Relaxed structures: Si0.84375Ge0.15625/Si0.125Ge0.875 on Si0.84375Ge0.15625(001)

Each layer is strained to the substrate's lattice, and an alloy is one quasirandom cell.

Bulk Si0.125Ge0.875, strained in its (001) plane (28 Ge and 4 Si atoms), relaxed in r2SCAN+rVV10:
32
Lattice="7.7301 0 0 0 7.7301 0 0 0 11.4655" pbc="T T T"
Si 0.024 0.006 0.745
Ge 3.838 0.026 0.716
Ge 3.865 3.837 0.694
Ge 0 3.861 0.722
Si 1.916 0.009 2.128
Ge 5.815 0.008 2.128
Ge 1.941 3.857 2.151
Ge 5.79 3.857 2.151
Ge 1.934 5.829 3.547
Ge 1.955 1.901 3.576
Ge 5.773 1.927 3.6
Ge 5.796 5.802 3.572
Ge 0.004 1.929 5.009
Si 3.859 1.924 5.004
Ge 0.005 5.801 5.009
Ge 3.86 5.805 5.006
Ge 3.865 0.027 6.427
Ge 3.86 3.837 6.421
Ge 0.004 3.861 6.449
Ge 0 0.005 6.455
Ge 1.94 0.008 7.883
Ge 5.79 0.008 7.883
Ge 1.937 3.857 7.889
Ge 5.794 3.857 7.888
Ge 1.955 1.929 9.345
Ge 1.933 5.801 9.316
Ge 5.799 5.805 9.321
Ge 5.776 1.925 9.35
Ge 0.004 1.902 10.778
Si 3.862 1.927 10.754
Ge 0.004 5.83 10.778
Ge 3.862 5.801 10.755

A superlattice of the two layers (49 Ge and 47 Si atoms), relaxed in r2SCAN:
96
Lattice="7.7301 0 0 0 7.7301 0 0 0 33.5705" pbc="T T T"
Si 3.833 3.835 0.649
Ge 3.864 0.032 0.695
Si 0.031 3.866 0.686
Si 0.002 7.729 0.719
Si 1.942 3.857 2.046
Ge 5.788 3.858 2.035
Si 1.915 0.006 2.075
Si 5.815 0.007 2.074
Si 1.931 1.937 3.422
Si 5.8 1.916 3.439
Si 1.957 5.792 3.397
Si 5.773 5.814 3.414
Si 0.003 1.933 4.781
Si 3.862 1.93 4.777
Ge 0.003 5.796 4.781
Si 3.862 5.8 4.781
Si 3.862 0.005 6.136
Si 3.866 3.86 6.131
Si 0.003 0.028 6.155
Si 0 3.837 6.15
Si 1.936 0.012 7.495
Si 5.794 0.011 7.495
Si 1.932 3.854 7.489
Si 5.798 3.854 7.489
Si 1.928 5.797 8.813
Si 5.802 5.794 8.818
Si 1.933 1.934 8.861
Si 5.798 1.937 8.865
Si 0.003 1.931 10.223
Si 3.863 1.955 10.205
Ge 0.003 5.8 10.222
Ge 3.863 5.774 10.2
Si 0.001 0.025 11.607
Ge 3.866 0.029 11.606
Si 0.022 3.84 11.591
Si 3.843 3.837 11.593
Si 1.91 0.01 12.974
Si 5.822 0.011 12.977
Si 1.931 3.853 12.96
Ge 5.799 3.854 12.972
Si 1.923 1.931 14.331
Si 1.947 5.798 14.297
Si 5.784 5.828 14.329
Si 5.809 1.902 14.363
Si 0.01 1.904 15.707
Si 3.857 1.921 15.671
Ge 0.01 5.828 15.703
Si 3.856 5.808 15.663
Ge 3.864 3.865 17.046
Si 0.031 0.028 17.114
Ge 3.832 -0.001 17.08
Ge 0.001 3.836 17.093
Si 1.916 0.009 18.501
Ge 5.815 0.008 18.491
Ge 1.945 3.858 18.519
Ge 5.786 3.857 18.517
Ge 1.96 1.901 19.946
Ge 1.931 5.829 19.918
Ge 5.798 5.803 19.939
Ge 5.768 1.926 19.967
Ge 0.003 1.929 21.375
Si 3.86 1.925 21.377
Ge 0.004 5.8 21.381
Ge 3.86 5.804 21.374
Ge 0 0.005 22.827
Ge 3.865 0.027 22.799
Ge 3.861 3.837 22.795
Ge 0.003 3.859 22.823
Ge 1.941 0.009 24.258
Ge 5.789 0.009 24.258
Ge 1.937 3.856 24.265
Ge 5.793 3.856 24.264
Ge 1.956 1.928 25.724
Ge 5.775 1.924 25.728
Ge 1.933 5.801 25.694
Ge 5.798 5.805 25.698
Si 3.862 1.926 27.135
Ge 3.863 5.801 27.138
Ge 0.003 1.9 27.157
Ge 0.003 5.831 27.157
Ge 3.865 3.835 28.544
Si 0.023 0.005 28.592
Ge 3.839 0.028 28.567
Ge 0 3.862 28.567
Si 1.913 0.01 29.973
Ge 5.817 0.008 29.983
Ge 1.936 3.858 30
Ge 5.793 3.857 30.002
Ge 1.948 1.898 31.424
Ge 1.928 5.833 31.395
Ge 5.8 5.8 31.429
Ge 5.779 1.93 31.457
Si 3.853 1.941 32.845
Ge 0.009 1.924 32.884
Ge 0.01 5.806 32.875
Ge 3.854 5.789 32.852
